Relaxed structures from a DFT study of these cases:
- tetrakis(ethylmethylamido)hafnium adsorbed on a full inhibitor layer of acetylacetone (enol) (bound by Hacac → C5H7O2* + ½ H2; 2.7 per nm²) on bare Cu(111)
- the reaction [C5H7O2]* + Hf(NEtMe)4 → NEtMe* + [C5H7O2]Hf(NEtMe)3* (Hf(NEtMe)4 = tetrakis(ethylmethylamido)hafnium) at a full inhibitor layer of acetylacetone (enol) (bound by Hacac → C5H7O2* + ½ H2; 2.7 per nm²) on bare Cu(111)
- the reaction Hf(NEtMe)4 → Hf(NEtMe)3* + NEtMe* (Hf(NEtMe)4 = tetrakis(ethylmethylamido)hafnium) at a full inhibitor layer of acetylacetone (enol) (bound by Hacac → C5H7O2* + ½ H2; 2.7 per nm²) on bare Cu(111)
- the reaction Hf(NEtMe)4 → C12H31HfN4* + H* (by C-H scission; Hf(NEtMe)4 = tetrakis(ethylmethylamido)hafnium) at a full inhibitor layer of acetylacetone (enol) (bound by Hacac → C5H7O2* + ½ H2; 2.7 per nm²) on bare Cu(111)
- tetrakis(ethylmethylamido)hafnium adsorbed on a full inhibitor layer of acetylacetone (enol) (bound by Hacac → C5H7O2* + ½ H2; 2.7 per nm²), less one molecule per cell, on bare Cu(111)
- the reaction [C5H7O2]* + Hf(NEtMe)4 → NEtMe* + [C5H7O2]Hf(NEtMe)3* (Hf(NEtMe)4 = tetrakis(ethylmethylamido)hafnium) at a full inhibitor layer of acetylacetone (enol) (bound by Hacac → C5H7O2* + ½ H2; 2.7 per nm²), less one molecule per cell, on bare Cu(111)
- the reaction Hf(NEtMe)4 → C12H31HfN4* + H* (by C-H scission; Hf(NEtMe)4 = tetrakis(ethylmethylamido)hafnium) at a full inhibitor layer of acetylacetone (enol) (bound by Hacac → C5H7O2* + ½ H2; 2.7 per nm²), less one molecule per cell, on bare Cu(111)
- the reaction Hf(NEtMe)4 → Hf(NEtMe)3* + NEtMe* (Hf(NEtMe)4 = tetrakis(ethylmethylamido)hafnium) at a full inhibitor layer of acetylacetone (enol) (bound by Hacac → C5H7O2* + ½ H2; 2.7 per nm²), less one molecule per cell, on bare Cu(111)

They can include metastable forms and reference structures, such as a clean host or a free molecule. Learned potentials proposed many of the starting structures, and made any amorphous part.

A slab (C20Cu108H28O8), relaxed in r2SCAN+rVV10 with the first 54 atoms held:
164
Lattice="13.0813 0 0 -6.5407 11.3288 0 0 0 25" pbc="T T F"
Cu 2.907 0 6
Cu 7.267 0 6
Cu 11.628 0 6
Cu 0.727 1.259 6
Cu 5.087 1.259 6
Cu 9.448 1.259 6
Cu -1.454 2.518 6
Cu 2.907 2.518 6
Cu 7.267 2.518 6
Cu 0.727 3.776 6
Cu 5.087 3.776 6
Cu 9.448 3.776 6
Cu -1.454 5.035 6
Cu 2.907 5.035 6
Cu 7.267 5.035 6
Cu -3.634 6.294 6
Cu 0.727 6.294 6
Cu 5.087 6.294 6
Cu -1.454 7.553 6
Cu 2.907 7.553 6
Cu 7.267 7.553 6
Cu -3.634 8.811 6
Cu 0.727 8.811 6
Cu 5.087 8.811 6
Cu -5.814 10.07 6
Cu -1.453 10.07 6
Cu 2.907 10.07 6
Cu 1.454 0 8.056
Cu 5.814 0 8.056
Cu 10.174 0 8.056
Cu -0.727 1.259 8.056
Cu 3.634 1.259 8.056
Cu 7.994 1.259 8.056
Cu 1.454 2.518 8.056
Cu 5.814 2.518 8.056
Cu 10.174 2.518 8.056
Cu -0.727 3.776 8.056
Cu 3.634 3.776 8.056
Cu 7.994 3.776 8.056
Cu -2.907 5.035 8.056
Cu 1.454 5.035 8.056
Cu 5.814 5.035 8.056
Cu -0.727 6.294 8.056
Cu 3.634 6.294 8.056
Cu 7.994 6.294 8.056
Cu -2.907 7.553 8.056
Cu 1.454 7.553 8.056
Cu 5.814 7.553 8.056
Cu -5.087 8.811 8.056
Cu -0.727 8.811 8.056
Cu 3.634 8.811 8.056
Cu -2.907 10.07 8.056
Cu 1.454 10.07 8.056
Cu 5.814 10.07 8.056
Cu 2.183 1.225 10.098
Cu 6.539 1.249 10.088
Cu 10.904 1.265 10.1
Cu -0.006 2.518 10.121
Cu 4.348 2.504 10.064
Cu 8.714 2.518 10.125
Cu 2.161 3.765 10.117
Cu 6.532 3.751 10.087
Cu -0.011 5.003 10.111
Cu 8.72 5.007 10.102
Cu -2.192 6.28 10.071
Cu 2.194 6.27 10.109
Cu 6.515 6.277 10.093
Cu -0.004 7.537 10.054
Cu 4.362 7.534 10.125
Cu 8.725 7.541 10.101
Cu -2.2 8.814 10.12
Cu 2.188 8.796 10.086
Cu 6.523 8.799 10.088
Cu 4.346 10.047 10.095
Cu -4.348 10.059 10.134
Cu -0.026 10.061 10.094
Cu 2.18 11.299 10.092
Cu 6.532 11.319 10.062
Cu 10.874 3.757 10.157
Cu 4.343 5.032 10.151
Cu -2.197 11.3 10.15
Cu 0.734 1.2 12.08
Cu 9.444 1.204 12.103
Cu 5.089 1.261 12.096
Cu 2.928 2.465 12.079
Cu 5.074 3.725 12.115
Cu 7.223 5.01 12.068
Cu -1.407 5.075 12.101
Cu 0.715 6.325 12.073
Cu 9.391 6.295 12.096
Cu 2.866 7.497 12.122
Cu 7.255 7.538 12.077
Cu -1.424 7.551 12.058
Cu 0.722 8.791 12.068
Cu 5.141 8.814 12.14
Cu 7.24 10.069 12.08
Cu 0.727 11.323 12.098
Cu 5.093 11.313 12.095
Cu 11.599 2.442 12.191
Cu 7.223 2.476 12.165
Cu 0.722 3.727 12.193
Cu 9.401 3.715 12.238
Cu 2.918 4.998 12.212
Cu 5.078 6.262 12.23
Cu -3.635 8.766 12.187
Cu -1.42 10.034 12.206
Cu 2.87 10.093 12.157
Cu 2.885 0.009 12.283
O -2.726 5.297 13.635
O 3.619 8.785 13.635
O -0.672 3.169 13.922
O 1.736 4.522 13.91
O 8.491 3.317 14.083
O 5.393 6.578 14.189
O -3.85 8.654 14.208
O -1.35 10.078 14.237
H 5.991 1.145 14.72
H 6.756 9.203 14.747
C -4.263 9.757 14.671
C -3.522 10.976 14.651
C -2.097 11.006 14.664
C -2.643 5.366 14.922
C 3.51 8.788 14.93
H 11.787 0.836 14.961
C -0.241 2.671 15.015
C 1.908 3.931 15.031
H 2.525 0.506 15.092
H 4.024 4.078 15.053
H -0.624 5.967 15.09
H -1.785 7.296 15.081
H 1.526 9.534 15.067
H 2.768 10.767 15.115
C 5.121 0.853 15.314
C 8.68 3.649 15.289
H 4.456 1.705 15.443
C 5.215 6.998 15.359
C -5.601 9.751 15.356
C -1.603 6.286 15.466
C 2.518 9.762 15.477
C 0.985 3.037 15.593
H -5.974 10.752 15.561
C 11.96 1.652 15.673
C 3.188 4.248 15.742
C 9.606 4.615 15.741
C 4.274 7.984 15.758
H 10.985 2.106 15.873
H 3.198 5.315 15.981
H 6.798 3.068 16.088
H 7.133 6.471 16.1
H 8.038 1.836 16.198
H 5.485 0.532 16.296
C 7.857 2.908 16.307
H 7.585 9.21 16.302
C 6.09 6.375 16.416
H 1.244 2.588 16.543
H 5.875 5.305 16.47
H -0.702 1.258 16.598
H -1.588 6.303 16.555
H 2.476 9.756 16.565
H 3.324 3.669 16.655
H 9.705 4.748 16.811
H 4.166 8.146 16.823
H 8.071 3.212 17.331
H 5.958 6.819 17.402

A slab (C20Cu108H28O8), relaxed in r2SCAN+rVV10 with the first 54 atoms held:
164
Lattice="13.0813 0 0 -6.5407 11.3288 0 0 0 25" pbc="T T F"
Cu 2.907 0 6
Cu 7.267 0 6
Cu 11.628 0 6
Cu 0.727 1.259 6
Cu 5.087 1.259 6
Cu 9.448 1.259 6
Cu -1.454 2.518 6
Cu 2.907 2.518 6
Cu 7.267 2.518 6
Cu 0.727 3.776 6
Cu 5.087 3.776 6
Cu 9.448 3.776 6
Cu -1.454 5.035 6
Cu 2.907 5.035 6
Cu 7.267 5.035 6
Cu -3.634 6.294 6
Cu 0.727 6.294 6
Cu 5.087 6.294 6
Cu -1.454 7.553 6
Cu 2.907 7.553 6
Cu 7.267 7.553 6
Cu -3.634 8.811 6
Cu 0.727 8.811 6
Cu 5.087 8.811 6
Cu -5.814 10.07 6
Cu -1.453 10.07 6
Cu 2.907 10.07 6
Cu 1.454 0 8.056
Cu 5.814 0 8.056
Cu 10.174 0 8.056
Cu -0.727 1.259 8.056
Cu 3.634 1.259 8.056
Cu 7.994 1.259 8.056
Cu 1.454 2.518 8.056
Cu 5.814 2.518 8.056
Cu 10.174 2.518 8.056
Cu -0.727 3.776 8.056
Cu 3.634 3.776 8.056
Cu 7.994 3.776 8.056
Cu -2.907 5.035 8.056
Cu 1.454 5.035 8.056
Cu 5.814 5.035 8.056
Cu -0.727 6.294 8.056
Cu 3.634 6.294 8.056
Cu 7.994 6.294 8.056
Cu -2.907 7.553 8.056
Cu 1.454 7.553 8.056
Cu 5.814 7.553 8.056
Cu -5.087 8.811 8.056
Cu -0.727 8.811 8.056
Cu 3.634 8.811 8.056
Cu -2.907 10.07 8.056
Cu 1.454 10.07 8.056
Cu 5.814 10.07 8.056
Cu 2.175 1.245 10.079
Cu 6.531 1.249 10.065
Cu 10.899 1.24 10.134
Cu -0.016 2.502 10.114
Cu 4.351 2.507 10.074
Cu 8.719 2.508 10.082
Cu 2.168 3.772 10.071
Cu 6.531 3.769 10.074
Cu 10.89 3.769 10.123
Cu -0.033 5.022 10.102
Cu 4.353 5.016 10.085
Cu 8.719 5.035 10.121
Cu -2.182 6.272 10.146
Cu 2.186 6.287 10.107
Cu 6.533 6.284 10.063
Cu -4.353 7.542 10.085
Cu 4.34 7.536 10.088
Cu -0.007 7.553 10.117
Cu -2.185 8.804 10.114
Cu 2.191 8.784 10.127
Cu 6.54 8.815 10.091
Cu -0.018 10.049 10.11
Cu -4.369 10.067 10.12
Cu 4.343 10.071 10.139
Cu -2.19 11.305 10.133
Cu 2.181 11.307 10.117
Cu 6.523 11.317 10.121
Cu 2.928 0.027 12.145
Cu 7.217 0.047 12.073
Cu 9.375 1.221 12.12
Cu 0.729 1.305 12.109
Cu 5.075 1.292 12.111
Cu -1.394 2.5 12.139
Cu 2.93 2.538 12.094
Cu 7.206 2.523 12.093
Cu 0.771 3.77 12.111
Cu 5.081 3.764 12.139
Cu 9.373 3.806 12.122
Cu 2.916 4.985 12.13
Cu 7.229 5.015 12.125
Cu 5.107 6.229 12.093
Cu 0.754 6.264 12.084
Cu -1.389 7.531 12.137
Cu 7.228 7.507 12.085
Cu 5.088 8.739 12.079
Cu -3.675 8.815 12.103
Cu 0.725 8.81 12.133
Cu -1.437 4.998 12.231
Cu 9.391 6.259 12.168
Cu 2.97 7.448 12.229
Cu 7.228 9.975 12.156
Cu -1.47 10.078 12.202
Cu 2.888 10.056 12.184
Cu 5.095 11.282 12.211
O 1.419 0.03 13.63
O 10.142 2.459 13.579
O -2.883 7.593 13.65
O 1.845 9.4 13.89
O -1.224 4.702 14.224
O -1.406 10.057 14.181
O 5.082 10.944 14.196
H 4.215 8.523 14.334
C 2.122 8.252 14.445
C 3.438 7.777 14.505
H 5.843 6.235 14.561
H 0.965 6.469 14.729
H 0.042 7.993 14.811
C 1.381 0.439 14.869
H 7.9 1.986 14.919
H 2.643 2.134 14.901
C 9.951 2.474 14.868
C -3.078 7.677 14.934
H 3.5 0.606 14.996
H 8.959 0.59 14.964
H 8.091 6.795 15.008
C 0.981 7.506 15.062
H 9.402 5.656 15.225
C 3.837 6.563 15.217
C 8.837 1.607 15.35
C 2.611 1.132 15.352
C -1.405 4.226 15.373
C -1.637 9.694 15.36
C 5.544 11.097 15.355
C 5.315 6.441 15.504
C 9.065 6.661 15.493
O 3.065 5.674 15.565
C 0.289 0.264 15.695
C 10.714 3.239 15.726
C -2.482 8.624 15.751
H 5.727 7.373 15.898
H 1.111 7.466 16.149
H 3.719 10.288 16.139
H 0.494 4.73 16.2
H 5.494 5.615 16.19
H 5.484 0.211 16.269
H 0.154 10.273 16.318
H 2.635 1.243 16.435
H 8.753 1.594 16.435
C -0.916 10.47 16.433
C -0.561 4.801 16.479
C 4.639 10.735 16.509
H -0.788 5.865 16.583
H 8.947 6.741 16.573
H 0.433 0.52 16.737
H 10.552 3.086 16.785
H -2.67 8.523 16.812
H 10.941 0.302 17.088
H 5.142 10.04 17.185
H -0.723 4.301 17.432
H -1.225 10.201 17.442

A slab (C32Cu108H60HfN4O8), relaxed in r2SCAN+rVV10 with the first 54 atoms held:
213
Lattice="13.0813 0 0 -6.5407 11.3288 0 0 0 30" pbc="T T F"
Cu 2.907 0 6
Cu 7.267 0 6
Cu 11.628 0 6
Cu 0.727 1.259 6
Cu 5.087 1.259 6
Cu 9.448 1.259 6
Cu -1.454 2.518 6
Cu 2.907 2.518 6
Cu 7.267 2.518 6
Cu 0.727 3.776 6
Cu 5.087 3.776 6
Cu 9.448 3.776 6
Cu -1.454 5.035 6
Cu 2.907 5.035 6
Cu 7.267 5.035 6
Cu -3.634 6.294 6
Cu 0.727 6.294 6
Cu 5.087 6.294 6
Cu -1.454 7.553 6
Cu 2.907 7.553 6
Cu 7.267 7.553 6
Cu -3.634 8.811 6
Cu 0.727 8.811 6
Cu 5.087 8.811 6
Cu -5.814 10.07 6
Cu -1.453 10.07 6
Cu 2.907 10.07 6
Cu 1.454 0 8.056
Cu 5.814 0 8.056
Cu 10.174 0 8.056
Cu -0.727 1.259 8.056
Cu 3.634 1.259 8.056
Cu 7.994 1.259 8.056
Cu 1.454 2.518 8.056
Cu 5.814 2.518 8.056
Cu 10.174 2.518 8.056
Cu -0.727 3.776 8.056
Cu 3.634 3.776 8.056
Cu 7.994 3.776 8.056
Cu -2.907 5.035 8.056
Cu 1.454 5.035 8.056
Cu 5.814 5.035 8.056
Cu -0.727 6.294 8.056
Cu 3.634 6.294 8.056
Cu 7.994 6.294 8.056
Cu -2.907 7.553 8.056
Cu 1.454 7.553 8.056
Cu 5.814 7.553 8.056
Cu -5.087 8.811 8.056
Cu -0.727 8.811 8.056
Cu 3.634 8.811 8.056
Cu -2.907 10.07 8.056
Cu 1.454 10.07 8.056
Cu 5.814 10.07 8.056
Cu 2.171 1.238 10.08
Cu 10.897 1.244 10.134
Cu 6.544 1.275 10.093
Cu -0.011 2.498 10.114
Cu 4.354 2.52 10.081
Cu 8.686 2.515 10.134
Cu 2.17 3.773 10.064
Cu 6.526 3.758 10.122
Cu 10.89 3.764 10.12
Cu -0.038 5.018 10.109
Cu 4.371 4.998 10.121
Cu 8.724 5.032 10.102
Cu -2.179 6.269 10.139
Cu 2.176 6.271 10.059
Cu 6.525 6.287 10.061
Cu 4.356 7.547 10.059
Cu 8.723 7.543 10.082
Cu -0.001 7.551 10.111
Cu -2.181 8.796 10.114
Cu 2.18 8.805 10.09
Cu 6.539 8.817 10.086
Cu -0.012 10.05 10.11
Cu -4.375 10.06 10.109
Cu 4.356 10.08 10.145
Cu -2.191 11.287 10.111
Cu 2.187 11.315 10.109
Cu 6.52 11.324 10.135
Cu 5.045 1.223 12.033
Cu 2.922 0.002 12.131
Cu 7.251 0.032 12.061
Cu 9.377 1.216 12.12
Cu 0.723 1.301 12.138
Cu -1.384 2.506 12.129
Cu 2.894 2.533 12.07
Cu 0.763 3.772 12.109
Cu 9.384 3.832 12.122
Cu 2.903 5.019 12.118
Cu 7.261 5.096 12.065
Cu 0.767 6.257 12.085
Cu 5.075 6.283 12.106
Cu 9.412 6.287 12.146
Cu -1.365 7.52 12.127
Cu 2.939 7.478 12.057
Cu 7.226 7.541 12.098
Cu -3.668 8.819 12.096
Cu 0.76 8.783 12.142
Cu 5.079 8.751 12.101
Cu 7.222 9.988 12.143
Cu 5.034 3.774 12.248
Cu 2.909 10.037 12.166
Cu -1.44 10.058 12.209
Cu 7.188 2.571 12.32
Cu -1.428 5.002 12.257
Cu 5.089 11.273 12.272
O 10.184 2.443 13.566
O -2.771 7.686 13.658
O -5.099 11.285 13.67
N 6.026 3.188 13.916
O 1.968 9.143 13.977
H 5.043 1.315 14.11
H 6.642 5.183 14.173
O -0.934 9.899 14.183
O -1.398 4.823 14.315
O 5.101 11.23 14.367
C 5.416 2.144 14.728
H 0.374 7.375 14.675
H 4.331 8.904 14.735
H 8.049 1.629 14.768
C 10.004 2.37 14.847
C 6.269 4.345 14.785
C 2.321 8.234 14.785
H -2.913 10.869 14.82
H 9.276 0.382 14.89
C -2.855 7.73 14.948
C -5.011 11.114 14.947
H 2.276 2.687 14.964
H 1.106 4.001 14.96
H 2.838 4.348 15.081
H 8.188 7.222 15.097
H 5.297 4.687 15.194
H 9.274 5.855 15.21
H 1.644 6.24 15.175
C 3.676 8.189 15.219
C 8.987 1.366 15.269
H 4.562 2.543 15.3
C 1.287 7.266 15.26
C -1.079 9.458 15.35
H 6.111 1.693 15.45
C 2.049 3.662 15.416
H 8.227 3.86 15.54
C -1.657 4.357 15.452
C -3.942 6.892 15.529
C 5.618 11.011 15.489
C -3.645 11.254 15.527
H 3.114 0.989 15.662
C 10.638 3.209 15.746
C -2.014 8.477 15.758
C -6.086 10.874 15.782
C 7.241 4.109 15.926
H 6.173 8.285 15.976
H 0.736 10.364 16.008
C 4.223 7.402 16.194
H 8.831 1.336 16.348
H 1.065 7.452 16.315
H 6.15 6.565 16.426
C -0.243 10.117 16.421
H 3.734 10.557 16.448
H 7.351 5.011 16.528
H -1.208 6.185 16.459
H -3.548 10.756 16.491
H 6.913 3.312 16.595
C -1.105 5.114 16.636
H -3.991 6.944 16.617
C 5.659 7.529 16.568
H 0.095 2.647 16.74
H -0.034 4.903 16.729
C 4.71 10.958 16.704
H -0.722 11.058 16.712
H 10.429 3.032 16.794
H -2.127 8.338 16.827
H -5.841 10.71 16.824
N 1.968 3.595 16.873
O 3.546 6.499 16.869
H 1.445 1.584 17.037
H 11.117 0.65 17.076
C 1.037 2.565 17.304
H -0.138 9.497 17.313
H 5.152 10.365 17.505
H -1.588 4.838 17.574
H 5.744 7.78 17.631
H 4.232 1.96 17.873
Hf 3.066 4.901 17.955
H 0.864 6.635 18.233
H 5.929 2.256 18.254
C 4.902 2.417 18.605
H 6.948 5.363 18.649
C 0.746 2.595 18.792
N 4.573 3.819 18.763
H 0.099 1.757 19.062
H 0.253 3.523 19.085
H 7.324 3.756 19.27
C 1.024 6.564 19.317
H 1.667 2.506 19.379
H 2.274 8.326 19.375
C 6.822 4.697 19.502
H 4.794 1.876 19.557
N 2.045 5.556 19.577
H 0.555 8.656 19.647
H 0.06 6.228 19.732
C 5.344 4.485 19.809
C 1.365 7.952 19.851
H 4.885 5.465 20.01
H 7.326 5.141 20.364
H 5.247 3.913 20.746
C 2.069 5.101 20.948
H 1.526 7.935 20.93
H 2.8 4.3 21.067
H 1.088 4.703 21.252
H 2.333 5.898 21.656

A slab (C32Cu108H60HfN4O8), relaxed in r2SCAN+rVV10 with the first 54 atoms held:
213
Lattice="13.0813 0 0 -6.5407 11.3288 0 0 0 30" pbc="T T F"
Cu 2.907 0 6
Cu 7.267 0 6
Cu 11.628 0 6
Cu 0.727 1.259 6
Cu 5.087 1.259 6
Cu 9.448 1.259 6
Cu -1.454 2.518 6
Cu 2.907 2.518 6
Cu 7.267 2.518 6
Cu 0.727 3.776 6
Cu 5.087 3.776 6
Cu 9.448 3.776 6
Cu -1.454 5.035 6
Cu 2.907 5.035 6
Cu 7.267 5.035 6
Cu -3.634 6.294 6
Cu 0.727 6.294 6
Cu 5.087 6.294 6
Cu -1.454 7.553 6
Cu 2.907 7.553 6
Cu 7.267 7.553 6
Cu -3.634 8.811 6
Cu 0.727 8.811 6
Cu 5.087 8.811 6
Cu -5.814 10.07 6
Cu -1.453 10.07 6
Cu 2.907 10.07 6
Cu 1.454 0 8.056
Cu 5.814 0 8.056
Cu 10.174 0 8.056
Cu -0.727 1.259 8.056
Cu 3.634 1.259 8.056
Cu 7.994 1.259 8.056
Cu 1.454 2.518 8.056
Cu 5.814 2.518 8.056
Cu 10.174 2.518 8.056
Cu -0.727 3.776 8.056
Cu 3.634 3.776 8.056
Cu 7.994 3.776 8.056
Cu -2.907 5.035 8.056
Cu 1.454 5.035 8.056
Cu 5.814 5.035 8.056
Cu -0.727 6.294 8.056
Cu 3.634 6.294 8.056
Cu 7.994 6.294 8.056
Cu -2.907 7.553 8.056
Cu 1.454 7.553 8.056
Cu 5.814 7.553 8.056
Cu -5.087 8.811 8.056
Cu -0.727 8.811 8.056
Cu 3.634 8.811 8.056
Cu -2.907 10.07 8.056
Cu 1.454 10.07 8.056
Cu 5.814 10.07 8.056
Cu 2.172 1.245 10.09
Cu 10.894 1.243 10.148
Cu 6.545 1.263 10.098
Cu -0.014 2.499 10.122
Cu 4.369 2.524 10.1
Cu 8.688 2.508 10.124
Cu 2.178 3.772 10.066
Cu 6.538 3.758 10.115
Cu 10.897 3.755 10.099
Cu -0.014 5.018 10.082
Cu 4.379 4.997 10.117
Cu 8.737 5.037 10.105
Cu 2.198 6.292 10.097
Cu 6.524 6.291 10.056
Cu -0.019 7.545 10.129
Cu 8.718 7.527 10.086
Cu 4.334 7.551 10.095
Cu -2.18 8.774 10.094
Cu 2.157 8.778 10.13
Cu 6.535 8.814 10.09
Cu -0.001 10.041 10.084
Cu -4.383 10.072 10.083
Cu 4.36 10.078 10.123
Cu -2.206 11.315 10.072
Cu 2.175 11.325 10.085
Cu 6.519 11.323 10.139
Cu -2.174 6.274 10.161
Cu 7.275 5.097 12.048
Cu -3.651 8.81 12.05
Cu 5.043 1.197 12.056
Cu 9.342 1.174 12.124
Cu 0.729 1.302 12.138
Cu 2.926 2.531 12.091
Cu 0.797 3.761 12.109
Cu 9.404 3.819 12.087
Cu 2.93 5.006 12.111
Cu 0.768 6.241 12.055
Cu 5.094 6.285 12.083
Cu 7.244 7.546 12.107
Cu 5.088 8.778 12.103
Cu 7.236 9.984 12.141
Cu -1.488 10.071 12.071
Cu 2.872 10.057 12.088
Cu -3.615 11.315 12.138
Cu 0.681 11.297 12.094
Cu -1.404 2.494 12.155
Cu -1.414 5.001 12.15
Cu 9.418 6.311 12.214
Cu -1.448 7.544 12.218
Cu 2.908 7.52 12.218
Cu 0.713 8.817 12.203
Cu 7.184 2.505 12.259
Cu 5.093 3.796 12.276
Cu 5.074 11.277 12.275
O 10.014 2.424 13.564
O -5.134 11.285 13.649
N 6.189 3.212 13.906
O -1.099 4.256 14.034
O -2.596 6.894 13.978
O -0.104 8.134 14.003
H 7.509 4.838 14.109
O 3.332 7.987 14.175
H 5.193 1.385 14.261
O 5.066 11.281 14.353
H 1.63 6.202 14.54
H 5.212 5.711 14.591
C 6.796 4.26 14.727
H 7.863 1.709 14.811
C 5.407 2.334 14.77
C 9.817 2.473 14.843
H 0.357 10.62 14.782
H 8.182 7.774 14.938
H -2.996 10.62 14.901
C -5.034 11.216 14.937
C -2.79 7.586 15.03
C -0.581 8.747 15.015
H 9.109 0.51 15.07
H 4.44 2.774 15.056
C -1.568 4.243 15.205
H 3.269 0.981 15.28
C 3.221 7.408 15.277
C 8.797 1.519 15.351
C 5.821 5.231 15.367
H 7.41 3.796 15.52
C 2.196 6.339 15.462
C 5.589 11.168 15.487
C -3.644 11.299 15.465
C -1.831 8.453 15.58
C 0.248 9.865 15.573
H 5.95 2.093 15.702
C 10.493 3.372 15.652
H 2.672 5.396 15.742
H -0.667 6.097 15.683
C -4.141 7.458 15.668
H 1.259 9.511 15.798
C -6.11 11.105 15.797
H 6.356 6.016 15.905
H 8.748 6.402 15.881
H 4.87 8.517 16.024
H 5.148 4.737 16.074
H 2.144 2.975 16.242
C -0.948 5.182 16.197
H 1.512 6.614 16.268
C 4.125 7.792 16.324
H 8.638 1.584 16.428
H -2.114 9 16.47
H -0.192 10.33 16.456
H 3.744 10.626 16.461
H -3.581 11.079 16.531
H -0.037 4.73 16.605
H -4.244 8.049 16.578
H 10.225 3.407 16.702
C 4.664 11.161 16.689
H -5.863 11.036 16.85
H 10.945 0.868 16.929
H -1.619 5.41 17.026
H -0.094 2.605 17.265
C 2.53 3.001 17.272
H 3.435 3.627 17.259
H 2.849 1.984 17.536
C 4.214 7.287 17.585
H 5.137 10.719 17.567
O 3.397 6.381 18.08
H 0.347 6.805 18.111
H 5.947 8.471 18.058
N 1.546 3.515 18.215
C 0.366 2.676 18.264
H 0.672 1.647 18.515
C 5.299 7.725 18.516
H -0.23 9.141 18.626
H 5.903 6.859 18.801
H -0.995 4.169 19.033
C 0.079 7.065 19.147
Hf 2.278 5.138 19.168
H -1 6.859 19.222
H 1.4 8.776 19.208
H 11.56 2.497 19.283
C -0.655 3.161 19.274
C 0.34 8.554 19.349
H 4.867 8.133 19.435
N 0.811 6.192 20.058
H -0.23 3.184 20.281
H 0.05 8.879 20.349
H 2.835 2.318 20.542
H 5.938 5.165 20.525
N 3.322 4.339 20.696
H 4.496 2.606 21.071
C 3.464 2.972 21.147
H 3.772 6.32 21.157
C 0.319 6.213 21.416
C 5.54 5.161 21.541
C 4.022 5.313 21.523
H -0.741 5.921 21.457
H 0.404 7.203 21.885
H 5.841 4.228 22.018
H 0.885 5.508 22.027
H 6 5.98 22.097
H 3.157 2.867 22.198
H 3.64 5.268 22.556
